Relaxed structures: P21/c Ca3WO6(001) on Pnma CaH2(001)

2 cells of Ca3WO6(001) on 3 of CaH2(001), with [010] along [100]; the film is strained by +1.3% and −3.7% in the plane and +1.1% along its normal. The learned potential PET-MAD placed the film on the substrate, for up to three pairs of terminations. DFT then relaxed up to 6 Å on each side of the interface, with the rest of the substrate held and the rest of the film rigid, and the same atoms of each slab alone.

The interface (66 Ca, 72 H, 60 O and 10 W atoms), relaxed in r2SCAN+rVV10:
208
Lattice="0 5.8846 0 -10.6285 0 0 0 0 53.76" pbc="T T F"
H -7.974 3.159 7.281
H -4.431 3.159 7.281
H -0.889 3.159 7.281
H -9.746 0.756 7.74
H -6.203 0.756 7.74
H -2.66 0.756 7.74
Ca -9.742 4.405 7.768
Ca -6.199 4.405 7.768
Ca -2.656 4.405 7.768
H -7.971 5.096 8.9
H -4.429 5.096 8.9
H -0.886 5.096 8.9
Ca -7.973 1.442 9.009
Ca -4.43 1.442 9.009
Ca -0.887 1.442 9.009
H -9.745 3.072 9.608
H -6.203 3.072 9.608
H -2.66 3.072 9.608
H -9.742 0.136 10.52
H -6.199 0.136 10.52
H -2.656 0.136 10.52
Ca -7.972 4.358 10.976
Ca -4.429 4.358 10.976
Ca -0.886 4.358 10.976
H -7.971 2.085 11.217
H -4.428 2.085 11.217
H -0.886 2.085 11.217
H -9.743 3.787 12.171
H -6.2 3.787 12.171
H -2.657 3.787 12.171
Ca -9.743 1.533 12.443
Ca -6.2 1.533 12.443
Ca -2.657 1.533 12.443
H -7.971 5.726 12.873
H -4.428 5.726 12.873
H -0.886 5.726 12.873
H -7.971 2.784 13.877
H -4.428 2.784 13.877
H -0.886 2.784 13.877
Ca -9.743 4.475 14.306
Ca -6.2 4.475 14.306
Ca -2.657 4.475 14.306
H -9.743 0.845 14.578
H -6.2 0.845 14.578
H -2.657 0.845 14.578
H -7.971 5.04 15.553
H -4.428 5.04 15.553
H -0.886 5.04 15.553
Ca -7.971 1.41 15.825
Ca -4.428 1.41 15.825
Ca -0.886 1.41 15.825
H -9.743 3.101 16.254
H -6.2 3.101 16.254
H -2.657 3.101 16.254
H -9.743 0.158 17.259
H -6.2 0.158 17.259
H -2.657 0.158 17.259
Ca -7.971 4.352 17.688
Ca -4.428 4.352 17.688
Ca -0.886 4.352 17.688
H -7.971 2.097 17.96
H -4.428 2.097 17.96
H -0.886 2.097 17.96
H -9.743 3.787 18.934
H -6.2 3.787 18.934
H -2.657 3.787 18.934
Ca -9.743 1.533 19.206
Ca -6.2 1.533 19.206
Ca -2.657 1.533 19.206
H -7.971 5.726 19.636
H -4.428 5.726 19.636
H -0.886 5.726 19.636
H -7.971 2.784 20.64
H -4.428 2.784 20.64
H -0.886 2.784 20.64
Ca -9.743 4.475 21.069
Ca -6.2 4.475 21.069
Ca -2.657 4.475 21.069
H -2.674 0.849 21.305
H -9.72 0.855 21.314
H -6.203 0.83 21.35
H -0.882 5.053 22.21
H -4.463 5.023 22.322
H -7.944 4.997 22.359
Ca -0.886 1.411 22.489
Ca -7.953 1.387 22.588
Ca -4.44 1.394 22.569
H -6.174 3.095 23.003
H -2.726 3.072 23.007
H -9.68 3.1 23.085
H -2.748 0.143 23.802
H -9.648 0.171 23.848
Ca -0.892 4.458 24.301
H -6.242 5.873 24.257
H -0.882 2.28 24.481
Ca -4.445 4.288 24.467
Ca -7.994 4.306 24.571
H -7.851 2.047 24.713
H -4.55 2.043 24.757
Ca -2.568 1.566 25.633
H -2.526 3.859 25.624
H -0.829 0.211 25.729
Ca -9.804 1.662 25.669
H -10.034 3.816 25.83
H -6.12 3.789 25.953
Ca -6.237 1.249 26.303
H -8.927 0.01 26.625
H -4.139 0.321 26.691
O -7.989 2.204 27.432
O -2.701 2.26 27.766
Ca -0.906 3.764 27.839
O -2.038 5.624 28.138
O -7.086 5.77 28.081
Ca -6.333 3.704 28.257
W -8.72 0.704 28.39
O -10.306 1.78 28.392
W -3.517 0.719 28.514
O -5.128 1.815 28.641
O -9.734 5.059 28.83
O -4.549 5.079 28.965
Ca -0.78 0.403 30.115
O -2.97 1.141 30.242
O -8.284 1.177 30.152
Ca -6.12 0.392 30.288
Ca -9.129 3.367 30.336
Ca -3.67 3.392 30.303
O -1.471 4.033 30.448
O -6.939 4.033 30.491
O -5.387 2.134 31.705
O -0.085 2.11 31.688
O -10.005 4.753 31.915
O -4.725 4.762 31.874
Ca -8.955 0.809 32.341
W -6.285 3.731 32.282
W -0.967 3.751 32.276
Ca -3.633 0.815 32.361
O -7.833 2.715 32.728
O -2.532 2.753 32.688
O -7.153 5.356 32.87
O -1.839 5.356 32.87
O -5.678 3.419 34.097
O -0.364 3.419 34.097
Ca -6.408 1.183 34.349
Ca -1.094 1.183 34.349
Ca -8.833 4.126 34.256
Ca -3.519 4.126 34.256
O -9.56 0.478 34.507
O -4.246 0.478 34.507
O -8.087 2.414 35.737
O -2.773 2.414 35.737
O -7.401 5.663 35.91
O -2.087 5.663 35.91
W -8.96 0.793 36.317
W -3.646 0.793 36.317
Ca -6.304 3.735 36.316
Ca -0.99 3.735 36.316
O -10.519 1.806 36.722
O -5.205 1.806 36.722
O -9.834 5.056 36.892
O -4.519 5.056 36.892
O -8.361 1.109 38.125
O -3.047 1.109 38.125
Ca -6.2 0.405 38.283
Ca -0.885 0.405 38.283
Ca -9.09 3.346 38.375
Ca -3.776 3.346 38.375
O -6.93 4.054 38.536
O -1.616 4.054 38.536
O -5.451 2.117 39.762
O -0.136 2.117 39.762
O -10.083 4.752 39.934
O -4.769 4.752 39.934
Ca -8.983 0.793 40.343
Ca -3.668 0.793 40.343
W -6.327 3.737 40.344
W -1.012 3.737 40.344
O -7.884 2.721 40.752
O -2.569 2.721 40.752
O -7.2 5.356 40.925
O -1.886 5.356 40.925
O -5.715 3.409 42.137
O -0.401 3.409 42.137
Ca -8.876 4.137 42.313
Ca -3.561 4.137 42.313
Ca -6.456 1.181 42.406
Ca -1.142 1.181 42.406
O -9.586 0.492 42.538
O -4.272 0.492 42.538
O -8.197 2.475 43.868
O -2.882 2.475 43.868
O -7.442 5.695 43.992
O -2.128 5.695 43.992
W -9.052 0.796 44.373
W -3.738 0.796 44.373
Ca -6.307 3.711 44.363
Ca -0.992 3.711 44.363
O -5.353 1.717 44.698
O -0.039 1.717 44.698
O -9.859 5.024 44.902
O -4.545 5.024 44.902
Ca -6.425 0.269 46.168
Ca -1.111 0.269 46.168
O -8.533 1.114 46.184
O -3.219 1.114 46.184
Ca -8.869 3.385 46.199
Ca -3.555 3.385 46.199
O -6.858 4.039 46.524
O -1.543 4.039 46.524

The strained slab of P21/c Ca3WO6(001) alone (30 Ca, 60 O and 10 W atoms), relaxed in r2SCAN+rVV10:
100
Lattice="0 5.8846 0 -10.6285 0 0 0 0 33.6" pbc="T T F"
O -8.131 2.2 7.317
O -2.818 2.204 7.321
Ca -6.332 3.574 7.877
Ca -1.018 3.576 7.878
O -7.384 5.573 7.861
O -2.069 5.575 7.858
W -8.748 0.807 8.3
W -3.434 0.807 8.3
O -9.898 5.155 8.508
O -4.583 5.154 8.508
O -10.361 1.873 8.629
O -5.048 1.872 8.629
Ca -6.072 0.33 9.999
Ca -0.758 0.331 10
O -8.179 1.185 9.987
O -2.865 1.184 9.988
Ca -9.118 3.427 10.06
Ca -3.804 3.427 10.059
O -6.871 3.977 10.234
O -1.558 3.978 10.234
O -5.386 2.12 11.532
O -0.071 2.121 11.532
O -10.054 4.787 11.628
O -4.739 4.787 11.628
Ca -8.941 0.813 12.134
Ca -3.627 0.812 12.134
W -6.296 3.721 12.057
W -0.982 3.721 12.057
O -7.855 2.742 12.496
O -2.541 2.742 12.496
O -7.154 5.358 12.65
O -1.839 5.358 12.65
O -5.678 3.421 13.877
O -0.364 3.421 13.877
Ca -8.833 4.128 14.036
Ca -3.519 4.128 14.036
Ca -6.408 1.185 14.129
Ca -1.094 1.185 14.129
O -9.56 0.48 14.287
O -4.246 0.48 14.287
O -8.087 2.417 15.517
O -2.773 2.417 15.517
O -7.402 5.666 15.69
O -2.087 5.666 15.69
W -8.96 0.795 16.096
W -3.646 0.795 16.096
Ca -6.304 3.737 16.096
Ca -0.99 3.737 16.096
O -10.52 1.809 16.502
O -5.205 1.809 16.502
O -9.834 5.058 16.672
O -4.52 5.058 16.672
O -8.362 1.111 17.905
O -3.048 1.111 17.905
Ca -6.2 0.407 18.063
Ca -0.886 0.407 18.063
Ca -9.09 3.349 18.155
Ca -3.776 3.349 18.155
O -6.93 4.056 18.316
O -1.616 4.056 18.316
O -5.451 2.119 19.542
O -0.137 2.119 19.542
O -10.083 4.755 19.714
O -4.769 4.755 19.714
Ca -8.983 0.795 20.123
Ca -3.669 0.795 20.123
W -6.327 3.739 20.124
W -1.013 3.739 20.124
O -7.884 2.723 20.532
O -2.57 2.723 20.532
O -7.201 5.358 20.705
O -1.887 5.358 20.705
O -5.715 3.412 21.917
O -0.401 3.412 21.917
Ca -8.876 4.14 22.092
Ca -3.562 4.14 22.092
Ca -6.456 1.184 22.186
Ca -1.142 1.184 22.186
O -9.586 0.495 22.318
O -4.272 0.495 22.318
O -8.197 2.477 23.648
O -2.883 2.477 23.648
O -7.442 5.698 23.772
O -2.128 5.698 23.772
Ca -6.307 3.714 24.143
Ca -0.993 3.714 24.143
W -9.053 0.799 24.153
W -3.738 0.799 24.153
O -5.354 1.72 24.478
O -0.04 1.72 24.478
O -9.859 5.026 24.682
O -4.545 5.026 24.682
Ca -6.426 0.272 25.948
Ca -1.111 0.272 25.948
O -8.533 1.117 25.964
O -3.219 1.117 25.964
Ca -8.869 3.388 25.979
Ca -3.555 3.388 25.979
O -6.858 4.041 26.304
O -1.544 4.041 26.304

The interface (66 Ca, 72 H, 60 O and 10 W atoms), relaxed in r2SCAN+rVV10:
208
Lattice="0 5.8846 0 -10.6285 0 0 0 0 53.76" pbc="T T F"
H -7.974 3.159 7.018
H -4.431 3.159 7.018
H -0.889 3.159 7.018
H -9.746 0.756 7.477
H -6.203 0.756 7.477
H -2.66 0.756 7.477
Ca -9.742 4.405 7.505
Ca -6.199 4.405 7.505
Ca -2.656 4.405 7.505
H -7.971 5.096 8.637
H -4.429 5.096 8.637
H -0.886 5.096 8.637
Ca -7.973 1.442 8.746
Ca -4.43 1.442 8.746
Ca -0.887 1.442 8.746
H -9.745 3.072 9.344
H -6.203 3.072 9.344
H -2.66 3.072 9.344
H -9.742 0.136 10.256
H -6.199 0.136 10.256
H -2.656 0.136 10.256
Ca -7.972 4.358 10.712
Ca -4.429 4.358 10.712
Ca -0.886 4.358 10.712
H -7.971 2.085 10.953
H -4.428 2.085 10.953
H -0.886 2.085 10.953
H -9.743 3.787 11.908
H -6.2 3.787 11.908
H -2.657 3.787 11.908
Ca -9.743 1.533 12.18
Ca -6.2 1.533 12.18
Ca -2.657 1.533 12.18
H -7.971 5.726 12.609
H -4.428 5.726 12.609
H -0.886 5.726 12.609
H -7.971 2.784 13.613
H -4.428 2.784 13.613
H -0.886 2.784 13.613
Ca -9.743 4.475 14.043
Ca -6.2 4.475 14.043
Ca -2.657 4.475 14.043
H -9.743 0.845 14.315
H -6.2 0.845 14.315
H -2.657 0.845 14.315
H -7.971 5.04 15.289
H -4.428 5.04 15.289
H -0.886 5.04 15.289
Ca -7.971 1.41 15.561
Ca -4.428 1.41 15.561
Ca -0.886 1.41 15.561
H -9.743 3.101 15.991
H -6.2 3.101 15.991
H -2.657 3.101 15.991
H -9.743 0.158 16.995
H -6.2 0.158 16.995
H -2.657 0.158 16.995
Ca -7.971 4.352 17.424
Ca -4.428 4.352 17.424
Ca -0.886 4.352 17.424
H -7.971 2.097 17.697
H -4.428 2.097 17.697
H -0.886 2.097 17.697
H -9.743 3.787 18.671
H -6.2 3.787 18.671
H -2.657 3.787 18.671
Ca -9.743 1.533 18.943
Ca -6.2 1.533 18.943
Ca -2.657 1.533 18.943
H -7.971 5.726 19.372
H -4.428 5.726 19.372
H -0.886 5.726 19.372
H -7.971 2.784 20.377
H -4.428 2.784 20.377
H -0.886 2.784 20.377
Ca -9.743 4.475 20.806
Ca -6.2 4.475 20.806
Ca -2.657 4.475 20.806
H -9.72 0.84 21.031
H -6.191 0.848 21.082
H -2.69 0.843 21.055
H -0.898 5.038 21.959
H -7.961 5.014 22.054
H -4.434 5.005 22.103
Ca -0.884 1.377 22.192
Ca -7.976 1.406 22.295
Ca -4.426 1.417 22.34
H -9.767 3.077 22.712
H -2.645 3.105 22.747
H -6.207 3.073 22.819
H -9.759 0.107 23.547
H -6.182 0.09 23.739
H -2.696 0.115 23.669
Ca -0.909 4.312 24.036
H -0.927 2.096 24.219
Ca -8.043 4.371 24.23
Ca -4.407 4.392 24.349
H -8.021 2.147 24.433
H -4.356 2.183 24.507
H -9.897 3.722 25.405
Ca -2.439 1.431 25.547
Ca -9.927 1.46 25.45
Ca -6.239 1.445 25.6
H -2.457 3.671 25.69
H -6.309 3.823 25.66
H -0.926 5.715 25.714
H -8.127 0.144 26.015
H -4.24 0.291 26.07
O -0.232 1.772 27.498
Ca -0.9 3.97 27.659
O -6.353 1.622 27.787
Ca -6.731 3.863 28.043
Ca -8.795 0.889 28.217
O -9.419 4.58 28.193
O -4.656 4.593 28.227
Ca -4.237 0.93 28.307
O -2.865 2.692 29.05
O -2.264 5.328 29.2
O -8.299 2.607 29.624
Ca -1.109 1.375 29.674
O -7.47 5.252 29.725
W -3.714 4.229 29.792
W -9.138 4.285 30.038
Ca -6.503 1.37 30.117
O -0.114 3.348 30.345
O -5.222 3.162 30.37
O -10.004 0.075 30.477
O -4.595 0.066 30.464
O -3.118 3.989 31.624
O -8.529 4.018 31.833
Ca -6.303 4.667 31.842
Ca -3.876 1.745 32.019
Ca -9.268 1.755 32.007
Ca -1.02 4.734 31.953
O -1.718 1.062 32.133
O -7.118 1.01 32.206
O -5.587 2.984 33.387
O -0.272 2.984 33.387
O -10.215 0.349 33.56
O -4.901 0.349 33.56
W -6.46 1.363 33.967
W -1.145 1.363 33.967
Ca -9.118 4.305 33.966
Ca -3.804 4.305 33.966
O -8.019 2.376 34.372
O -2.705 2.376 34.372
O -7.333 5.626 34.542
O -2.019 5.626 34.542
O -5.861 1.679 35.775
O -0.547 1.679 35.775
Ca -9.014 0.975 35.933
Ca -3.699 0.975 35.933
Ca -6.59 3.917 36.025
Ca -1.275 3.917 36.025
O -9.744 4.624 36.186
O -4.43 4.624 36.186
O -8.265 2.687 37.412
O -2.95 2.687 37.412
O -7.583 5.322 37.584
O -2.269 5.322 37.584
Ca -6.482 1.363 37.993
Ca -1.168 1.363 37.993
W -9.141 4.307 37.994
W -3.826 4.307 37.994
O -5.383 3.291 38.402
O -0.069 3.291 38.402
O -10.014 0.042 38.575
O -4.7 0.042 38.575
O -8.539 3.989 39.802
O -3.225 3.989 39.802
Ca -6.38 4.696 39.961
Ca -1.066 4.696 39.961
Ca -9.269 1.753 40.054
Ca -3.955 1.753 40.054
O -7.107 1.048 40.212
O -1.793 1.048 40.212
O -5.634 2.984 41.442
O -0.32 2.984 41.442
O -10.262 0.349 41.615
O -4.948 0.349 41.615
W -6.494 1.348 42.037
W -1.18 1.348 42.037
Ca -9.161 4.32 41.961
Ca -3.847 4.32 41.961
O -8.05 2.414 42.467
O -2.736 2.414 42.467
O -7.409 5.636 42.562
O -2.095 5.636 42.562
O -5.922 1.606 43.857
O -0.608 1.606 43.857
Ca -8.984 1.056 44.037
Ca -3.67 1.056 44.037
Ca -6.726 3.837 44.096
Ca -1.412 3.837 44.096
O -9.935 4.707 44.112
O -4.621 4.707 44.112
O -7.747 5.385 45.469
O -2.433 5.385 45.469
O -8.214 2.777 45.598
O -2.9 2.777 45.598
W -9.36 4.314 45.798
W -4.046 4.314 45.798
Ca -6.443 1.191 46.211
Ca -1.129 1.191 46.211
O -5.415 3.201 46.234
O -0.101 3.201 46.234
O -9.969 5.697 46.796
O -4.655 5.697 46.796

The strained slab of P21/c Ca3WO6(001) alone (30 Ca, 60 O and 10 W atoms), relaxed in r2SCAN+rVV10:
100
Lattice="0 5.8846 0 -10.6285 0 0 0 0 33.6" pbc="T T F"
O -6.297 1.624 7.311
O -0.338 1.733 7.296
Ca -8.947 1.046 7.543
Ca -4.216 1.04 7.648
Ca -0.919 3.792 7.592
O -4.469 4.665 7.615
Ca -6.554 3.795 7.713
O -9.433 4.653 7.68
O -2.928 2.69 8.721
O -2.177 5.252 8.946
O -8.315 2.635 9.087
Ca -1.148 1.338 9.333
W -3.749 4.305 9.346
O -7.44 5.235 9.259
W -9.096 4.341 9.539
Ca -6.542 1.361 9.569
O -5.339 3.282 9.784
O -0.1 3.375 9.837
O -4.603 0.125 9.906
O -9.986 0.072 10.051
O -3.235 4.016 11.195
O -8.527 4.006 11.345
Ca -6.334 4.686 11.399
Ca -1.066 4.718 11.437
Ca -9.267 1.778 11.523
Ca -3.916 1.763 11.518
O -7.118 1.026 11.71
O -1.769 1.062 11.664
O -5.612 2.993 12.903
O -0.298 2.993 12.903
O -10.241 0.358 13.076
O -4.927 0.358 13.076
W -6.486 1.372 13.482
W -1.171 1.372 13.482
Ca -9.144 4.314 13.482
Ca -3.829 4.314 13.482
O -8.045 2.385 13.888
O -2.731 2.385 13.888
O -7.359 5.635 14.058
O -2.045 5.635 14.058
O -5.887 1.688 15.291
O -0.573 1.688 15.291
Ca -9.039 0.984 15.449
Ca -3.725 0.984 15.449
Ca -6.615 3.925 15.541
Ca -1.301 3.925 15.541
O -9.77 4.633 15.702
O -4.455 4.633 15.702
O -8.29 2.696 16.928
O -2.976 2.696 16.928
O -7.609 5.331 17.1
O -2.294 5.331 17.1
Ca -6.508 1.372 17.509
Ca -1.194 1.372 17.509
W -9.166 4.316 17.51
W -3.852 4.316 17.51
O -5.409 3.3 17.918
O -0.095 3.3 17.918
O -10.04 0.05 18.091
O -4.726 0.05 18.091
O -8.565 3.998 19.318
O -3.251 3.998 19.318
Ca -6.405 4.705 19.477
Ca -1.091 4.705 19.477
Ca -9.295 1.762 19.57
Ca -3.981 1.762 19.57
O -7.133 1.057 19.728
O -1.818 1.057 19.728
O -5.66 2.993 20.958
O -0.345 2.993 20.958
O -10.288 0.358 21.131
O -4.974 0.358 21.131
Ca -9.187 4.329 21.477
Ca -3.873 4.329 21.477
W -6.52 1.357 21.552
W -1.206 1.357 21.552
O -8.076 2.423 21.982
O -2.762 2.423 21.982
O -7.435 5.644 22.078
O -2.12 5.644 22.078
O -5.948 1.615 23.373
O -0.634 1.615 23.373
Ca -9.01 1.065 23.553
Ca -3.696 1.065 23.553
Ca -6.752 3.846 23.612
Ca -1.437 3.846 23.612
O -9.961 4.715 23.628
O -4.647 4.715 23.628
O -7.773 5.394 24.985
O -2.459 5.394 24.985
O -8.24 2.786 25.113
O -2.925 2.786 25.113
W -9.386 4.323 25.314
W -4.072 4.323 25.314
Ca -6.469 1.2 25.727
Ca -1.155 1.2 25.727
O -5.441 3.21 25.75
O -0.127 3.21 25.75
O -9.995 5.706 26.312
O -4.681 5.706 26.312
